Relaxed structures: Im-3m Mo(110) on Im-3m W(110)

3 cells of Mo(110) on 3 of W(110), with [1-1-1] along [1-1-1]; the film is strained by +0.3% and +0.3% in the plane and −0.2% along its normal. The learned potential PET-MAD placed the film on the substrate, for up to three pairs of terminations. DFT then relaxed up to 6 Å on each side of the interface, with the rest of the substrate held and the rest of the film rigid, and the same atoms of each slab alone.

The interface (Mo18W18), relaxed in r2SCAN+rVV10:
36
Lattice="2.7356 0 0 0 7.7376 0 0 0 38.4" pbc="T T F"
W 0.913 1.292 7.033
W 0.001 3.872 7.033
W 1.825 6.451 7.033
W 0.001 0.001 9.184
W 1.825 2.58 9.184
W 0.913 5.16 9.184
W 0.912 1.29 11.412
W 0 3.869 11.412
W 1.824 6.448 11.412
W 2.733 0 13.646
W 1.826 2.58 13.645
W 0.912 5.16 13.649
W 0.913 1.291 15.872
W 0 3.875 15.883
W 1.824 6.445 15.884
W 2.729 0.012 18.085
W 1.838 2.572 18.083
W 0.906 5.161 18.15
Mo 0.877 1.294 20.383
Mo 1.798 3.886 20.461
Mo 2.665 6.438 20.463
Mo 1.776 0.009 22.641
Mo 2.696 2.581 22.641
Mo 0.867 5.163 22.649
Mo 0.868 1.295 24.844
Mo 1.782 3.872 24.854
Mo 2.69 6.454 24.854
Mo 1.779 0.005 27.065
Mo 2.691 2.584 27.065
Mo 0.868 5.163 27.065
Mo 0.872 1.293 29.286
Mo 1.783 3.872 29.286
Mo 2.695 6.451 29.286
Mo 1.782 0.005 31.399
Mo 2.694 2.584 31.399
Mo 0.871 5.163 31.399

The strained slab of Im-3m Mo(110) alone (Mo18), relaxed in r2SCAN+rVV10:
18
Lattice="2.7356 0 0 0 7.7376 0 0 0 24" pbc="T T F"
Mo 0.864 1.301 6.566
Mo 1.776 3.88 6.566
Mo 2.688 6.459 6.566
Mo 1.775 0.011 8.666
Mo 2.687 2.591 8.666
Mo 0.863 5.17 8.666
Mo 0.863 1.302 10.892
Mo 1.775 3.881 10.892
Mo 2.687 6.46 10.892
Mo 1.774 0.012 13.102
Mo 2.686 2.591 13.102
Mo 0.863 5.17 13.102
Mo 0.867 1.3 15.323
Mo 1.778 3.879 15.323
Mo 2.69 6.458 15.323
Mo 1.777 0.012 17.436
Mo 2.689 2.591 17.436
Mo 0.866 5.171 17.436
